Relaxed crystal structures

Zr2CI2 (P-3m1), relaxed in r2SCAN+rVV10:
{"group": "P-3m1", "cell": {"a": 3.623, "c": 10.083}, "sites": [["C", "1a", 0, 0, 0], ["Zr", "2d", "1/3", "2/3", 0.1136], ["I", "2d", "2/3", "1/3", 0.3238]]}

Sc2CI2 (P-3m1), relaxed in r2SCAN+rVV10:
{"group": "P-3m1", "cell": {"a": 3.65, "c": 10.024}, "sites": [["C", "1a", 0, 0, 0], ["Sc", "2d", "1/3", "2/3", 0.1177], ["I", "2d", "2/3", "1/3", 0.3208]]}

Sc2CI2 (P-3m1), relaxed in r2SCAN+D4:
{"group": "P-3m1", "cell": {"a": 3.652, "c": 10.107}, "sites": [["C", "1a", 0, 0, 0], ["Sc", "2d", "1/3", "2/3", 0.1166], ["I", "2d", "2/3", "1/3", 0.318]]}

Mg2SI2 (P-3m1), relaxed in r2SCAN+rVV10:
{"group": "P-3m1", "cell": {"a": 3.934, "c": 9.98}, "sites": [["S", "1a", 0, 0, 0], ["Mg", "2d", "1/3", "2/3", 0.1451], ["I", "2d", "2/3", "1/3", 0.3198]]}

Zn2SI2 (P3m1), relaxed in r2SCAN+rVV10:
{"group": "P3m1", "cell": {"a": 4.023, "c": 9.914}, "sites": [["I", "1a", 0, 0, 0], ["Zn", "1a", 0, 0, 0.25], ["S", "1b", "1/3", "2/3", 0.3307], ["Zn", "1b", "1/3", "2/3", 0.5537], ["I", "1c", "2/3", "1/3", 0.6893]]}

Zn2SI2 (P-3m1), relaxed in r2SCAN+rVV10:
{"group": "P-3m1", "cell": {"a": 4.018, "c": 20.686}, "sites": [["I", "2d", "1/3", "2/3", 0.0781], ["Zn", "2d", "1/3", "2/3", 0.1962], ["S", "2c", 0, 0, 0.2384], ["Zn", "2c", 0, 0, 0.3438], ["I", "2d", "2/3", "1/3", 0.4134]]}

Mg2SI2 (P-3c1), relaxed in r2SCAN+rVV10:
{"group": "P-3c1", "cell": {"a": 10.405, "c": 20.46}, "sites": [["S", "2b", 0, 0, 0], ["S", "12g", 0.2867, 0.8572, 0.0001], ["Mg", "4d", "1/3", "2/3", 0.0712], ["Mg", "12g", 0.1904, 0.239, 0.0704], ["Mg", "12g", 0.4777, 0.0956, 0.0711], ["I", "4d", "2/3", "1/3", 0.1573], ["I", "12g", 0.8104, 0.761, 0.155], ["I", "12g", 0.5239, 0.9039, 0.1567]]}

Sc2CI2 (P-3c1), relaxed in r2SCAN+rVV10:
{"group": "P-3c1", "cell": {"a": 9.655, "c": 20.477}, "sites": [["C", "2b", 0, 0, 0], ["C", "12g", 0.2862, 0.8572, 0], ["Sc", "4d", "1/3", "2/3", 0.0577], ["Sc", "12g", 0.1905, 0.2386, 0.0575], ["Sc", "12g", 0.4769, 0.0954, 0.0577], ["I", "4d", "2/3", "1/3", 0.1578], ["I", "12g", 0.8102, 0.7614, 0.1564], ["I", "12g", 0.5237, 0.9042, 0.1575]]}

Sc2CI2 (P321), no spin, relaxed in r2SCAN+rVV10:
{"group": "P321", "cell": {"a": 9.655, "c": 20.476}, "sites": [["C", "2d", "1/3", "2/3", 0.25], ["C", "6g", 0.619, 0.5235, 0.25], ["C", "6g", 0.0481, 0.8093, 0.25], ["Sc", "2d", "2/3", "1/3", 0.3078], ["Sc", "6g", 0.524, 0.9045, 0.3077], ["Sc", "6g", 0.8091, 0.7611, 0.3075], ["Sc", "2c", 0, 0, 0.1926], ["Sc", "6g", 0.143, 0.4288, 0.1923], ["Sc", "6g", 0.8574, 0.5708, 0.1923], ["I", "2c", 0, 0, 0.4057], ["I", "6g", 0.142, 0.4286, 0.4073], ["I", "6g", 0.858, 0.5715, 0.4073], ["I", "2d", "2/3", "1/3", 0.0922], ["I", "6g", 0.5237, 0.9043, 0.0925], ["I", "6g", 0.8103, 0.7614, 0.0936]]}

Hf2CI2 (P-3c1), relaxed in r2SCAN+rVV10:
{"group": "P-3c1", "cell": {"a": 9.479, "c": 20.491}, "sites": [["C", "2b", 0, 0, 0], ["C", "12g", 0.2859, 0.8572, 0], ["Hf", "4d", "1/3", "2/3", 0.0544], ["Hf", "12g", 0.1905, 0.2383, 0.0543], ["Hf", "12g", 0.4764, 0.0954, 0.0544], ["I", "4d", "2/3", "1/3", 0.1578], ["I", "12g", 0.8101, 0.7615, 0.1568], ["I", "12g", 0.5236, 0.9043, 0.1576]]}

Nb2CI2 (P-3m1), relaxed in r2SCAN+D4:
{"group": "P-3m1", "cell": {"a": 3.579, "c": 9.734}, "sites": [["C", "1a", 0, 0, 0], ["Nb", "2d", "1/3", "2/3", 0.0971], ["I", "2d", "2/3", "1/3", 0.3136]]}

Hf2NI2 (P-3c1), relaxed in r2SCAN+rVV10:
{"group": "P-3c1", "cell": {"a": 9.474, "c": 20.086}, "sites": [["N", "2b", 0, 0, 0], ["N", "12g", 0.2863, 0.858, 0], ["Hf", "4d", "1/3", "2/3", 0.0522], ["Hf", "12g", 0.1901, 0.2385, 0.052], ["Hf", "12g", 0.4769, 0.096, 0.052], ["I", "4d", "2/3", "1/3", 0.1574], ["I", "12g", 0.8103, 0.7614, 0.1561], ["I", "12g", 0.5235, 0.9043, 0.1569]]}

Hf2NF2 (P-3m1), relaxed in r2SCAN+rVV10:
{"group": "P-3m1", "cell": {"a": 3.255, "c": 6.773}, "sites": [["N", "1a", 0, 0, 0], ["Hf", "2d", "1/3", "2/3", 0.1669], ["F", "2d", "2/3", "1/3", 0.3586]]}

Hf2CI2 (P-3m1), relaxed in r2SCAN+rVV10:
{"group": "P-3m1", "cell": {"a": 3.584, "c": 9.997}, "sites": [["C", "1a", 0, 0, 0], ["Hf", "2d", "1/3", "2/3", 0.1114], ["I", "2d", "2/3", "1/3", 0.3221]]}

Hf2CI2 (P21/m), relaxed in r2SCAN+rVV10:
{"group": "P2_1/m", "cell": {"a": 13.699, "b": 3.551, "c": 18.44, "beta": 125.37}, "sites": [["C", "2e", 0.9074, 0.75, 0.0151], ["C", "2e", 1.0209, 0.25, 0.2061], ["C", "2e", 0.2073, 0.75, 0.1754], ["Hf", "2e", 0.06, 0.25, 0.0954], ["Hf", "2e", 0.1544, 0.75, 0.271], ["Hf", "2e", 0.9397, 0.25, 0.2851], ["Hf", "2e", 0.899, 0.75, 0.1289], ["Hf", "2e", 0.7831, 0.25, 0.9407], ["Hf", "2e", 0.3365, 0.25, 0.2427], ["I", "2e", 0.7933, 0.75, 0.3116], ["I", "2e", 0.7079, 0.25, 0.0945], ["I", "2e", 0.5736, 0.75, 0.8671], ["I", "2e", 0.5451, 0.75, 0.3519], ["I", "2e", 0.3469, 0.25, 0.4024], ["I", "2e", 0.1209, 0.75, 0.4245]]}

Hf2CI2 (C2/m), no spin, relaxed in r2SCAN+rVV10:
{"group": "C2/m", "cell": {"a": 26.867, "b": 3.555, "c": 17.61, "beta": 122.18}, "sites": [["Hf", "4i", 0.0877, 1, 0.2572], ["Hf", "4i", 0.1955, 1, 0.6333], ["Hf", "4i", 0.2224, 1, 0.4033], ["Hf", "4i", 0.2888, 1, 0.2082], ["Hf", "4i", 0.3199, 1, 0.7745], ["Hf", "4i", 0.3572, 1, 0.5566], ["C", "4i", 0.203, 1, 0.5169], ["C", "4i", 0.2454, 1, 0.2898], ["C", "4i", 0.3495, 1, 0.676], ["I", "4i", 0.0396, 1, 0.3715], ["I", "4i", 0.0868, 1, 0.0935], ["I", "4i", 0.1364, 1, 0.8205], ["I", "4i", 0.2981, 1, 0.9307], ["I", "4i", 0.3998, 1, 0.3991], ["I", "4i", 0.4856, 1, 0.1493]]}
